Relaxed point defects in Si3GeBr2H2 (Pm)

Each is one defect in a periodic cell, named by the atoms that it adds and removes. Nearby atoms may have rearranged, and its site needn't be the most stable one. Unless it was free, the lattice is the bulk crystal's, which may come from another functional.

One interstitial Si atom (Br12Ge6H12Si19, charge -1, atomic moments summing to 0.5 μB), loosely relaxed in r2SCAN+rVV10:
49
Lattice="-6.7825 0 6.5998 6.7825 0 6.5999 0 11.75 0" pbc="T T T"
H -0.851 2.448 1.211
H -0.831 9.154 1.246
H -0.915 5.845 1.301
Ge 2.269 3.903 2.508
Ge 2.264 7.742 2.505
Si -0.995 1.979 2.62
Si -0.987 9.653 2.642
Si -1.013 5.827 2.794
Si 0.116 11.696 3.108
Si -3.272 1.903 3.209
Si -3.27 9.748 3.209
Si -3.305 5.832 3.342
Si 0.067 3.86 3.539
Si 0.072 7.781 3.564
Br 3.115 9.679 5.146
Br 3.164 1.981 5.17
Br 0.071 11.713 5.381
Br -3.246 1.885 5.472
Br 3.455 5.853 5.535
Br -3.272 9.73 5.466
Br -3.398 5.84 5.584
Br 0.064 3.934 5.779
Br 0.065 7.738 5.802
Si -6.124 0.1 6.085
H -6.056 1.582 6.243
Br 5.246 11.638 6.807
H 2.38 3.935 7.621
H -4.829 4.189 7.617
H -4.846 7.456 7.618
H 2.398 7.711 7.598
H 2.117 11.71 7.623
H -1.181 5.895 7.661
H -0.751 1.67 7.778
H -0.775 10.118 7.769
Ge -4.576 11.693 8.449
Si -1.093 5.859 9.147
Ge 2.336 7.78 9.141
Si -1.024 1.815 9.242
Ge 2.33 3.879 9.166
Si -1.026 9.901 9.228
Ge 2.276 11.703 9.162
Si -3.392 1.82 9.512
Si -3.399 9.83 9.5
Si 0.001 3.879 9.823
Si 0.011 7.851 9.812
Si -3.322 5.829 9.891
Si 0.12 11.726 10.294
Br -0.045 4.07 12.065
Br 0.005 7.945 12.065

One interstitial Si atom (Br12Ge6H12Si19, charge -3, atomic moments summing to 0.5 μB), loosely relaxed in r2SCAN+rVV10:
49
Lattice="-6.7825 0 6.5998 6.7825 0 6.5999 0 11.75 0" pbc="T T T"
H -0.632 2.205 1.097
H -0.676 9.575 1.227
H -1.162 5.931 1.329
Ge 2.172 0.102 2.134
Si -1.129 2.016 2.487
Si -1.116 9.776 2.634
Ge 2.227 7.845 2.68
Si -1.142 5.877 2.825
Ge 2.309 3.751 2.862
Si -0.054 0.047 3.196
Si 3.36 5.848 3.413
Si 3.444 1.639 3.494
Si -0.035 3.88 3.46
Si -3.42 5.871 3.49
Si -0.038 7.864 3.496
Si 3.408 11.35 4.884
Br -3.511 2.039 5.101
H 2.01 11.467 5.33
Br -0.346 0.177 5.44
Br -3.425 9.821 5.374
Br -0.097 3.938 5.714
Br -3.421 5.898 5.74
Br 3.434 5.93 5.664
Br 0.067 7.868 5.744
Br 3.8 9.542 6.405
Br 3.459 2.201 6.53
H -4.988 0.302 7.251
H -0.847 9.688 7.629
H 1.943 4.561 7.723
H 2.183 7.473 7.71
H -1.103 2.092 7.752
H -1.208 5.836 7.808
H -4.726 7.603 7.754
H -4.525 3.8 7.901
Ge 2.12 11.685 8.51
Si -1.121 9.828 9.087
Si -1.171 1.893 9.232
Ge 2.171 4.014 9.155
Ge 2.248 7.806 9.216
Si 3.306 1.918 9.283
Si -1.177 5.855 9.3
Si -3.417 9.964 9.576
Si 3.327 9.912 9.653
Si 0.101 11.734 9.815
Si -0.063 7.852 9.907
Si -0.085 3.878 9.986
Br -0.137 0.006 12.108
Br -0.048 3.954 12.234
Br 0.041 7.822 12.159

One interstitial H atom (Br12Ge6H13Si18, charge +1), loosely relaxed in r2SCAN+rVV10:
49
Lattice="-6.7825 0 6.5998 6.7825 0 6.5999 0 11.75 0" pbc="T T T"
H -1.133 1.927 1.121
H -1.105 5.898 1.089
H -1.088 9.836 1.103
Ge 2.043 11.363 2.438
Ge 2.235 4.072 2.469
Si -1.128 1.991 2.615
Si -1.113 5.911 2.583
Ge 2.282 7.869 2.568
Si -1.153 9.788 2.595
Si -3.364 2.003 3.349
Si -0.013 3.954 3.294
Si -3.342 5.92 3.306
Si 0.001 7.856 3.306
Si -0.111 0.007 3.366
Br 3.296 1.765 5.273
Br 0.06 3.934 5.522
Br 3.425 5.832 5.524
Br -3.35 5.914 5.539
Br 0.022 7.843 5.536
Br -3.375 9.792 5.492
Br -3.379 1.97 5.589
Br 3.425 9.757 5.605
Br -0.02 11.718 5.583
H -4.521 4.071 7.528
H -4.812 11.185 7.504
H 2.309 0.095 7.608
H -0.988 2.079 7.609
H 2.317 3.921 7.625
H 2.262 7.817 7.594
H -4.452 7.911 7.624
H -1.095 5.928 7.678
H -1.195 9.8 7.688
H -3.932 1.099 8.889
Si -0.988 2.044 9.101
Ge 2.271 7.845 9.139
Ge 2.299 0.054 9.155
Ge 2.321 3.965 9.171
Si -1.101 5.933 9.172
Si -1.101 9.831 9.179
Si -3.214 2.252 9.75
Si 0.01 0.043 9.859
Si 0.05 4.004 9.894
Si -3.336 5.939 9.896
Si 0.007 7.878 9.903
Si 3.385 9.808 9.862
Si -3.298 9.758 9.988
Br -0.035 0.059 12.09
Br -0.031 3.919 12.126
Br 0.02 7.861 12.136

One interstitial H atom (Br12Ge6H13Si18, charge -1), loosely relaxed in r2SCAN+rVV10:
49
Lattice="-6.7825 0 6.5998 6.7825 0 6.5999 0 11.75 0" pbc="T T T"
Si -1.175 1.999 2.491
Si -1.175 9.746 2.49
Ge 2.331 11.746 2.481
Ge 2.282 3.911 2.606
Si -1.148 5.873 2.615
Ge 2.283 7.835 2.607
Si -0.014 -0.001 2.947
Si -0.021 3.909 3.275
Si -0.019 7.836 3.274
Si -3.363 1.939 3.376
Si 3.41 1.946 3.359
Si -3.379 5.873 3.376
Si 3.414 5.875 3.366
Si -3.364 9.806 3.374
Si 3.415 9.799 3.36
Br -0.029 11.741 5.202
Br -0.018 3.901 5.516
Br -0.014 7.841 5.517
Br 3.318 1.946 5.588
Br -3.332 1.951 5.605
Br -3.343 5.871 5.622
Br 3.368 5.867 5.613
Br -3.331 9.785 5.602
Br 3.318 9.789 5.59
H -0.059 0.008 7.535
H 5.426 2.195 7.626
H 5.431 9.549 7.625
H -4.181 11.743 7.564
H 2.898 -0.001 7.668
H -4.448 3.923 7.662
H 2.181 3.903 7.75
H 5.57 5.871 7.724
H -4.444 7.822 7.663
H -1.385 2.575 7.798
H 2.179 7.836 7.75
H -1.381 9.172 7.791
H -1.022 5.875 7.869
Si -0.033 -0.001 9.06
Ge 2.347 -0.001 9.122
Si -1.162 2.052 9.19
Si -1.158 9.697 9.181
Ge 2.25 3.902 9.297
Ge 2.249 7.843 9.297
Si -1.089 5.876 9.363
Si -0.019 3.897 10.083
Si -0.02 7.856 10.081
Br -0.042 11.748 11.83
Br 0.019 3.912 12.316
Br 0.021 7.831 12.316

One interstitial H atom (Br12Ge6H13Si18, charge -3), relaxed in r2SCAN+rVV10:
49
Lattice="-6.7825 0 6.5998 6.7825 0 6.5999 0 11.75 0" pbc="T T T"
H -0.461 1.786 1.101
H -1.025 10.047 1.437
Ge 2.257 0.067 2.289
Ge 2.35 3.79 2.44
Si -0.959 1.92 2.505
Ge 2.247 7.802 2.547
Si -1.099 5.926 2.656
Si -0.982 10.037 2.946
Si 0.046 3.93 3.2
Si -3.341 5.859 3.393
Si -0.027 7.911 3.371
Si -3.294 9.838 3.459
Si 0.27 0.309 3.734
H 1.149 1.257 4.518
Br -3.416 1.975 5.031
Br 3.261 9.908 5.316
Br 0.045 3.931 5.454
Br 3.41 5.829 5.465
Br -3.361 5.843 5.639
Br 0.067 7.693 5.616
Br -3.613 9.691 5.676
Br -0.462 11.422 5.953
Br 3.419 2.001 6.616
H -4.793 11.613 7.378
H -0.816 2.213 7.477
H -4.565 4.067 7.518
H -4.699 7.688 7.612
H -1.11 9.413 7.648
H 2.254 11.063 7.592
H 1.998 4.55 7.66
H -1.038 5.878 7.719
H 5.573 6.015 7.767
H 2.345 7.841 7.75
Si -1.193 1.993 8.903
Si 3.471 1.958 9.031
Ge 2.284 11.631 9.035
Ge 2.232 4.001 9.099
Si -1.117 9.719 9.102
Si -1.083 5.845 9.212
Ge 2.344 7.869 9.302
Si -0.05 0.027 9.612
Si -3.396 9.848 9.652
Si -3.366 5.81 9.807
Si -3.288 1.863 9.931
Si -0.039 3.831 9.876
Si 0 7.826 9.932
Br -0.148 0.003 11.874
Br -0.073 3.835 12.123
Br -0.106 7.796 12.186

One interstitial H atom (Br12Ge6H13Si18, charge -2, atomic moments summing to 0.5 μB), loosely relaxed in r2SCAN+rVV10:
49
Lattice="-6.7825 0 6.5998 6.7825 0 6.5999 0 11.75 0" pbc="T T T"
H -0.46 1.87 1.002
H -1.134 6.006 1.16
H -0.969 10.031 1.412
Ge 2.266 0.015 2.398
Si -0.972 1.934 2.401
Ge 2.322 3.806 2.632
Ge 2.248 7.787 2.562
Si -1.089 5.938 2.653
Si -0.983 10.018 2.919
Si -0.02 3.917 3.246
Si -3.345 5.847 3.328
Si -0.016 7.908 3.398
Si -3.303 9.85 3.393
Si 3.44 1.842 3.455
Si 0.183 0.307 3.69
H 1.039 1.3 4.443
Br -3.43 1.967 4.872
Br 3.314 9.852 5.363
Br -0.083 3.873 5.494
Br 3.444 5.876 5.527
Br -3.395 5.819 5.573
Br 0.057 7.696 5.639
Br -3.622 9.714 5.609
Br -0.523 11.499 5.93
Br 3.431 1.986 6.248
H -4.451 0.056 7.449
H 1.951 4.54 7.544
H 2.162 11.084 7.489
H -4.674 7.669 7.626
H -1.081 9.475 7.65
H -1.219 2.188 7.663
H -4.427 3.803 7.678
H -1.059 5.864 7.733
H 2.306 7.839 7.702
Ge 2.275 11.635 8.929
Ge 2.23 4.007 8.972
Si -1.186 1.986 9.142
Si 3.461 1.96 9.053
Si -1.097 9.72 9.115
Si -1.08 5.847 9.226
Ge 2.342 7.865 9.252
Si -0.012 0 9.68
Si -3.361 9.797 9.708
Si 0.015 3.871 9.909
Si -3.346 5.834 9.88
Si 0.012 7.826 9.941
Br -0.048 11.733 11.936
Br 0.061 3.905 12.15
Br -0.072 7.81 12.187

One interstitial Br atom (Br13Ge6H12Si18, charge +1), relaxed in r2SCAN+rVV10:
49
Lattice="-6.7825 0 6.5998 6.7825 0 6.5999 0 11.75 0" pbc="T T T"
Br -0.466 1.094 1.182
H -0.958 5.875 1.219
Si -1.076 9.541 2.398
Si -1.523 2.68 2.506
Ge 2.271 3.827 2.536
Ge 2.322 7.744 2.569
Si -1.043 5.894 2.713
Si 0.276 11.341 2.887
Si -3.315 5.835 3.346
Si 0.08 7.794 3.394
Si 0.085 4.017 3.492
Br -0.173 0.416 4.886
Br -3.212 9.735 5.342
Br 3.438 1.843 5.393
Br 3.444 5.77 5.508
Br 3.516 9.728 5.547
Br -3.518 1.906 5.597
Br -3.347 5.835 5.577
Br 0.137 7.966 5.607
Br 0.066 3.962 5.702
H 2.644 0.144 7.425
H -1.136 2.003 7.537
H 2.418 7.623 7.523
H 5.813 9.339 7.525
H -1.327 9.444 7.53
H -4.117 11.418 7.471
H -4.715 3.906 7.606
H 2.319 3.87 7.645
H -1.179 5.765 7.613
H -4.498 7.802 7.622
H 4.866 3.452 7.896
Ge 2.389 11.716 8.933
Si -1.08 1.899 9.025
Si -1.052 9.614 8.984
Ge -4.209 11.524 9.01
Si -1.126 5.802 9.1
Ge 2.351 7.739 9.06
Ge 2.217 3.932 9.186
Si 0.059 11.625 9.48
Si 3.48 9.737 9.714
Si -3.315 1.854 9.76
Si -0.053 3.866 9.84
Si 0.072 7.714 9.771
Si -3.336 5.775 9.874
Si -3.187 9.612 9.926
Si 3.247 1.942 9.978
Br 0.221 11.335 11.695
Br 0.089 7.652 12.005
Br -0.053 3.803 12.073

One interstitial Br atom (Br13Ge6H12Si18, charge +3), loosely relaxed in r2SCAN+rVV10:
49
Lattice="-6.7825 0 6.5998 6.7825 0 6.5999 0 11.75 0" pbc="T T T"
H -0.729 1.81 1.062
H -1.083 5.971 1.102
H 1.264 10.217 1.235
Si -1.016 1.991 2.514
Ge 2.224 4.231 2.481
Si -1.147 5.916 2.589
Ge 2.171 7.753 2.646
Ge 1.679 10.895 2.562
Si -1.297 9.778 2.734
Si -0.008 3.994 3.308
Si -3.356 5.96 3.324
Si -0.098 7.829 3.43
Si 3.549 5.944 3.528
Si 3.485 9.601 3.527
Si -3.526 9.832 3.461
Si -0.335 11.737 3.573
Br 3.117 1.594 5.014
Br -3.185 2.323 5.213
Br 0.144 4.014 5.515
Br -3.368 6.021 5.541
Br -0.044 7.867 5.641
Br 3.454 5.876 5.709
Br 3.346 9.656 5.704
Br -3.526 9.889 5.668
Br -0.185 11.745 5.761
H 2.111 4.23 7.515
H -0.842 2.239 7.614
H -4.457 4.428 7.556
H 2.255 11.614 7.577
H -4.481 7.717 7.71
H 2.167 7.981 7.68
H -1.182 5.981 7.784
H -1.309 9.7 7.761
H 5.497 9.894 7.845
Br -4.06 0.957 7.915
Ge 2.294 4.086 9.038
Ge 2.264 0.047 9.113
Si -0.921 2.149 9.1
Ge 2.222 7.878 9.216
Si -1.152 9.825 9.237
Si -1.078 5.964 9.273
Si 3.433 2.063 9.614
Si -3.173 2.343 9.611
Si -0.043 0.084 9.866
Si 0.105 4.027 9.995
Si 0.002 7.913 10.048
Br -0.073 0.095 12.085
Br 0.028 3.964 12.207
Br -0.015 7.915 12.266

One interstitial Br atom (Br13Ge6H12Si18, charge -1), relaxed in r2SCAN+rVV10:
49
Lattice="-6.7825 0 6.5998 6.7825 0 6.5999 0 11.75 0" pbc="T T T"
Ge 2.228 0.002 2.39
Si -1.167 1.954 2.414
Si -1.17 9.799 2.41
Ge 2.265 3.935 2.544
Si -1.205 5.874 2.517
Ge 2.266 7.813 2.533
Si -0.043 0.001 3.112
Si -0.063 7.842 3.149
Si -0.064 3.911 3.16
Si 3.386 5.877 3.373
Br 0.356 0.001 5.291
Br -3.384 1.983 5.262
Br -3.375 9.766 5.26
Br -0.049 3.874 5.408
Br -0.041 7.874 5.397
Br 3.463 1.989 5.481
Br -3.327 5.876 5.548
Br 3.463 9.757 5.468
Br 3.302 5.876 5.617
H 2.103 0 7.411
H -4.642 0.015 7.457
H 5.71 1.921 7.529
H 5.707 9.837 7.524
Br -1.89 11.738 7.471
H -4.395 4.013 7.606
H 5.475 5.865 7.633
H -4.387 7.73 7.596
H 1.849 4.173 7.67
H 1.854 7.584 7.668
H -0.788 2.543 7.896
H -0.773 9.194 7.89
H -0.978 5.867 7.968
Ge 2.182 0.002 8.951
Ge 2.107 3.976 9.183
Ge 2.108 7.779 9.181
Si -1.111 9.742 9.241
Si -1.114 2.002 9.252
Si -1.104 5.872 9.46
Si 3.342 1.985 9.623
Si 3.342 9.771 9.622
Si -3.389 1.949 9.824
Si -3.387 9.802 9.81
Si 3.36 5.878 9.909
Si -0.048 11.747 9.859
Si -0.078 3.891 10.222
Si -0.076 7.855 10.219
Br 0.167 11.744 12.117
Br 0.104 3.984 12.453
Br 0.106 7.761 12.45

One interstitial Br atom (Br13Ge6H12Si18, charge -3), loosely relaxed in r2SCAN+rVV10:
49
Lattice="-6.7825 0 6.5998 6.7825 0 6.5999 0 11.75 0" pbc="T T T"
H -1.119 10.002 1.093
H -0.814 1.761 1.38
Ge 2.296 0.086 2.252
Si -1.108 5.804 2.519
Ge 2.26 7.848 2.572
Si -1.103 9.925 2.591
Ge 2.293 3.807 2.824
Si -1.006 1.73 2.863
Si -0.089 7.858 3.139
Si -0.069 3.856 3.399
Si 3.377 5.865 3.353
Si 3.358 1.805 3.666
Si 0.148 11.619 3.895
Br -3.623 9.535 5.309
Br 1.464 1.861 5.423
Br -3.676 1.997 5.356
Br -3.54 5.951 5.356
Br -0.045 8.002 5.397
Br -0.422 4.495 5.546
Br 3.389 9.811 5.471
Br 3.377 5.9 5.612
Br 4.561 1.881 5.657
Br -0.995 11.539 6.08
H 2.559 11.729 7.342
H 2.19 3.903 7.442
H 1.965 7.734 7.488
H 5.678 5.825 7.625
H -4.432 7.731 7.626
H -1.369 9.224 7.625
H -1.339 2.294 7.677
H -1.273 5.965 7.737
H -3.216 0.295 7.842
H -4.448 3.806 7.861
Ge 2.288 11.715 8.857
Ge 2.257 3.865 8.984
Ge 2.181 7.797 9.018
Si -1.216 9.667 9.04
Si -1.299 1.971 9.135
Si -1.16 5.845 9.222
Si -0.06 11.703 9.391
Si 3.43 1.9 9.727
Si 3.386 5.846 9.709
Si 3.395 9.744 9.677
Si -0.012 3.856 9.813
Si -3.437 9.9 9.8
Si -0.063 7.81 9.915
Br 0.222 11.413 11.649
Br 0.193 4.18 12.045
Br -0.103 7.813 12.165

One interstitial Br atom (Br13Ge6H12Si18, charge +2, atomic moments summing to 0.6 μB), relaxed in r2SCAN+rVV10:
49
Lattice="-6.7825 0 6.5998 6.7825 0 6.5999 0 11.75 0" pbc="T T T"
H -0.694 1.805 1.054
H -1.083 5.969 1.122
H -1.273 9.884 1.257
H 1.275 10.214 1.267
Si -1.03 1.984 2.495
Ge 2.221 4.193 2.502
Si -1.136 5.923 2.611
Ge 1.707 10.938 2.57
Ge 2.227 7.779 2.694
Si -1.286 9.769 2.745
Si -0.021 3.971 3.306
Si -3.363 5.963 3.324
Si -0.067 7.845 3.43
Si 3.492 5.924 3.523
Si 3.48 9.652 3.527
Si -3.506 9.822 3.457
Si -0.316 11.742 3.551
Br 3.08 1.467 4.917
Br -3.126 2.36 5.177
Br 0.147 3.984 5.522
Br -3.38 6.018 5.551
Br 3.456 5.861 5.726
Br -0.044 7.867 5.654
Br 3.371 9.674 5.725
Br -3.515 9.885 5.677
Br -0.181 0.011 5.753
H 2.076 4.271 7.523
H -0.832 2.235 7.61
H -4.479 4.427 7.579
H 2.242 11.59 7.597
H 2.159 7.983 7.69
Br -4.039 0.946 7.817
H -1.2 5.978 7.8
H -4.453 7.749 7.753
H -1.307 9.73 7.765
Ge 2.276 4.082 9.039
Ge 2.265 0.035 9.131
Si -0.928 2.144 9.095
Ge 2.202 7.886 9.228
Si -1.147 9.846 9.243
Si -1.113 5.963 9.291
Si -3.196 2.308 9.547
Si 3.439 2.069 9.574
Si -0.035 0.094 9.862
Si 0.083 4.043 9.988
Si -0.035 7.915 10.039
Br -0.085 0.111 12.09
Br 0.041 3.955 12.209
Br -0.032 7.925 12.266

One interstitial Br atom (Br13Ge6H12Si18, charge -2, atomic moments summing to 0.5 μB), loosely relaxed in r2SCAN+rVV10:
49
Lattice="-6.7825 0 6.5998 6.7825 0 6.5999 0 11.75 0" pbc="T T T"
H -1.05 5.87 1.021
H -1.051 9.948 1.143
H -0.833 1.836 1.302
Ge 2.276 0.052 2.521
Si -1.097 5.858 2.513
Ge 2.273 7.837 2.587
Si -1.082 9.909 2.643
Si -1.033 1.85 2.784
Ge 2.291 3.825 2.792
Si -0.053 7.865 3.219
Si 3.409 5.859 3.327
Si -0.054 3.921 3.381
Si 3.393 1.873 3.649
Si 0.051 11.728 3.761
Br -3.703 9.493 5.337
Br 1.434 1.639 5.368
Br -3.59 2.028 5.379
Br -3.467 5.924 5.36
Br 0.002 7.898 5.469
Br 3.365 9.817 5.543
Br -0.342 4.394 5.566
Br 3.421 5.877 5.58
Br 4.506 2.032 5.652
Br -0.999 11.378 5.882
H 2.311 3.889 7.402
H 2.481 11.736 7.411
H 2.042 7.74 7.479
H -1.335 2.121 7.643
H -4.441 7.788 7.639
H -3.874 0.122 7.674
H -1.279 6.019 7.669
H -1.375 9.383 7.658
H -4.452 3.749 7.837
Ge 2.284 3.88 8.943
Ge 2.293 11.722 8.939
Ge 2.218 7.807 9.012
Si -1.258 1.969 9.128
Si -1.181 9.704 9.1
Si -1.148 5.874 9.151
Si -0.034 11.725 9.545
Si 3.422 1.928 9.744
Si 0.006 3.89 9.719
Si 3.403 5.854 9.715
Si 3.407 9.75 9.728
Si -0.033 7.81 9.891
Si -3.391 9.84 9.887
Br 0.169 11.485 11.794
Br 0.255 4.18 11.941
Br -0.113 7.795 12.135

Ge in place of one Si atom (Br12Ge7H12Si17, charge -2), loosely relaxed in r2SCAN+rVV10:
48
Lattice="-6.7825 0 6.5998 6.7825 0 6.5999 0 11.75 0" pbc="T T T"
Si -1.193 1.912 2.374
Ge 2.233 11.717 2.442
Ge 2.359 3.856 2.476
Si -1.224 5.864 2.537
Si -1.178 9.738 2.544
Ge 2.253 7.721 2.572
Si -0.009 3.876 2.981
Si -0.06 11.723 3.141
Si -0.054 7.78 3.268
Si -3.42 5.795 3.401
Si 3.44 5.794 3.376
Br -0.005 3.867 5.258
Br -3.344 1.897 5.355
Br 3.484 1.928 5.366
Br 3.357 9.788 5.444
Br -0.022 11.747 5.389
Br -0.011 7.833 5.516
Br -3.389 9.817 5.511
Br 3.287 5.819 5.625
Br -3.243 5.93 5.637
H 5.586 1.789 7.49
H -4.566 11.646 7.496
H 2.34 11.599 7.488
H -4.187 4.027 7.563
H -4.528 7.652 7.627
H 5.368 6.118 7.684
H 2.189 7.723 7.704
H -1.158 9.514 7.661
H 5.557 9.689 7.653
H 1.908 4.154 7.817
H -0.997 5.655 7.982
Ge -1.368 1.513 8.183
H -0.539 2.892 8.347
Ge 2.205 11.703 9.028
Si -1.14 9.665 9.148
Ge 2.217 7.762 9.253
Ge 1.984 3.935 9.357
Si -1.037 5.649 9.483
Si -0.131 11.748 9.625
Si -3.24 1.87 9.684
Si 3.328 1.973 9.698
Si -3.41 9.74 9.787
Si 3.357 9.774 9.862
Si -0.076 7.738 9.991
Si -0.216 3.597 10.496
Br 0.004 0.104 11.907
Br -0.021 8.025 12.226
Br 0.211 4.381 12.751

Ge in place of one Si atom (Br12Ge7H12Si17, charge -4), loosely relaxed in r2SCAN+rVV10:
48
Lattice="-6.7825 0 6.5998 6.7825 0 6.5999 0 11.75 0" pbc="T T T"
Si -1.184 1.942 2.44
Ge 2.381 3.918 2.506
Si -1.146 5.903 2.518
Ge 2.388 0.273 2.635
Ge 2.314 7.922 2.557
Si -1.145 9.784 2.562
Si 0.019 3.925 3.006
Si 0.019 0.002 3.118
Si 0.013 7.828 3.193
Si 3.384 5.925 3.321
Si -3.394 9.74 3.315
Br 0.023 3.876 5.291
Br -3.38 1.903 5.425
Br -3.315 5.823 5.39
Br -0.097 11.745 5.408
Br 0.012 7.859 5.464
Br 3.41 9.781 5.477
Br 3.365 1.887 5.601
Br 3.276 5.877 5.593
Br -3.394 9.766 5.573
H 5.516 1.831 7.56
H -4.252 4.083 7.571
H 5.597 6.098 7.646
H -4.449 7.826 7.612
H 2.45 11.552 7.572
H -4.434 0.136 7.679
H 2.102 7.933 7.672
H -1.12 9.434 7.711
H 5.496 9.719 7.676
H 1.693 3.845 7.837
H -1.068 5.655 7.939
Ge -1.441 1.207 8.071
H -0.524 2.546 8.08
Ge 2.285 11.698 9.103
Ge 2.227 7.758 9.211
Si -1.085 9.644 9.191
Ge 1.787 3.867 9.403
Si -1.119 5.622 9.441
Si -0.063 11.722 9.595
Si 3.323 2.022 9.75
Si 3.336 5.681 9.69
Si -3.343 9.918 9.804
Si -2.824 2.22 9.909
Si -0.054 7.668 9.984
Si -0.6 3.405 10.334
Br -0.008 0.063 11.939
Br 0.017 7.874 12.238
Br -0.094 4.079 12.595

Ge in place of one Si atom (Br12Ge7H12Si17, charge -1, atomic moments summing to 0.4 μB), relaxed in r2SCAN+rVV10:
48
Lattice="-6.7825 0 6.5998 6.7825 0 6.5999 0 11.75 0" pbc="T T T"
H -1.133 5.869 1.117
Si -1.192 2.017 2.373
Si -1.192 9.681 2.392
Ge 2.345 11.724 2.363
Si -0.041 11.724 2.542
Ge 2.24 3.885 2.578
Si -1.121 5.859 2.611
Ge 2.257 7.825 2.572
Si 3.373 1.913 3.296
Si -0.054 3.871 3.294
Si -3.375 5.854 3.29
Si -0.036 7.838 3.3
Si -3.369 9.778 3.278
Br -0.065 11.729 4.926
Br -3.379 1.942 5.473
Br 3.314 1.9 5.534
Br -0.048 3.856 5.536
Br -3.393 5.841 5.536
Br 3.384 5.859 5.543
Br -0.025 7.85 5.541
Br -3.363 9.737 5.518
Br 3.337 9.821 5.515
H -3.938 0.011 7.502
H 5.374 2.466 7.566
H -4.543 3.894 7.63
H 2.262 3.948 7.595
H -4.537 7.81 7.625
H 2.241 7.786 7.62
H 5.35 9.226 7.591
H -1.083 1.763 7.702
H -1.169 5.882 7.692
H 2.092 11.669 7.668
H -1.046 9.855 7.774
Ge 2.259 3.898 9.14
Si -1.145 5.862 9.186
Ge 2.249 7.813 9.166
Ge 2.173 11.706 9.216
Ge -1.104 1.851 9.251
Si -1.091 9.832 9.269
Si 3.399 1.914 9.832
Si -0.025 3.903 9.862
Si -3.393 5.853 9.897
Si -0.039 7.821 9.896
Si -3.366 9.793 9.875
Si -0.009 11.694 10.249
Br 0.003 3.911 12.107
Br -0.002 7.791 12.14
Br -0.039 11.717 12.824

Ge in place of one Si atom (Br12Ge7H12Si17, charge -3, atomic moments summing to 0.4 μB), loosely relaxed in r2SCAN+rVV10:
48
Lattice="-6.7825 0 6.5998 6.7825 0 6.5999 0 11.75 0" pbc="T T T"
Si -1.183 1.914 2.44
Ge 2.406 3.898 2.534
Si -1.189 5.847 2.531
Ge 2.382 0.254 2.603
Ge 2.257 7.886 2.563
Si -1.148 9.77 2.561
Si 0.025 3.881 3.03
Si 0.025 11.738 3.135
Si -0.044 7.795 3.225
Si 3.378 5.925 3.333
Si -3.392 9.741 3.302
Br 0.015 3.858 5.308
Br -3.37 1.893 5.409
Br -0.052 11.723 5.41
Br 3.472 1.909 5.537
Br -3.34 5.838 5.467
Br -0.025 7.827 5.485
Br 3.397 9.786 5.474
Br 3.292 5.879 5.598
Br -3.401 9.788 5.554
H 2.414 11.563 7.538
H -4.44 0.098 7.649
H 5.549 1.818 7.556
H -4.218 4.027 7.598
H -4.502 7.794 7.619
H 5.534 6.042 7.657
H 2.126 7.878 7.664
H -1.142 9.46 7.694
H 5.517 9.711 7.673
H 1.728 3.882 7.803
H -1.08 5.711 7.911
Ge -1.395 1.268 8.084
H -0.513 2.638 8.2
Ge 2.257 11.668 9.073
Ge 2.218 7.765 9.208
Si -1.132 9.649 9.177
Ge 1.835 3.834 9.359
Si -1.127 5.706 9.41
Si -0.081 11.699 9.608
Si 3.321 1.966 9.747
Si 3.304 5.708 9.794
Si -3.395 9.89 9.805
Si -2.808 2.189 9.882
Si -0.059 7.722 9.985
Si -0.532 3.551 10.306
Br 0.014 0.117 11.912
Br -0.001 7.909 12.233
Br 0.003 4.126 12.56

Ge in place of one H atom (Br12Ge7H11Si18, charge +3), loosely relaxed in r2SCAN+rVV10:
48
Lattice="-6.7825 0 6.5998 6.7825 0 6.5999 0 11.75 0" pbc="T T T"
H -1.094 5.877 1.109
Ge 2.231 4.002 2.549
Si -1.126 2.02 2.598
Si -1.119 5.882 2.602
Ge 2.238 7.791 2.588
Si -1.119 9.734 2.586
Ge 2.267 0.011 2.654
Si -0.104 0.003 3.22
Si -3.346 5.886 3.315
Si -0.016 3.951 3.361
Si 3.411 5.886 3.396
Si -0.017 7.808 3.374
Br 3.412 1.881 5.396
Br 0.025 11.728 5.449
Br -3.399 5.878 5.548
Br 3.416 9.797 5.502
Br -0.028 3.877 5.587
Br 3.355 5.836 5.617
Br -0.043 7.836 5.602
Br -3.389 9.791 5.626
Br -3.388 1.893 5.668
Ge -4.503 11.712 6.664
H 2.245 0.026 7.643
H 2.292 3.81 7.648
H -4.608 4.072 7.605
H -4.57 7.767 7.642
H 2.276 7.897 7.622
H -0.899 1.905 7.68
H 5.504 2.046 7.707
H -1.151 5.883 7.739
H 5.545 9.686 7.694
H -1.013 9.854 7.717
Ge 2.262 0.006 9.19
Si -1.075 2.006 9.164
Ge 2.235 3.968 9.189
Si -1.155 5.885 9.233
Ge 2.226 7.791 9.165
Si -1.109 9.758 9.21
Si -0.034 0.003 9.836
Si 3.395 1.989 9.83
Si -3.34 2.064 9.764
Si 3.396 9.764 9.796
Si -3.356 9.724 9.875
Si -0.024 3.955 9.955
Si -0.024 7.812 9.959
Br 0.003 3.872 12.182
Br 0.024 7.862 12.188
Br 0.038 11.741 12.252
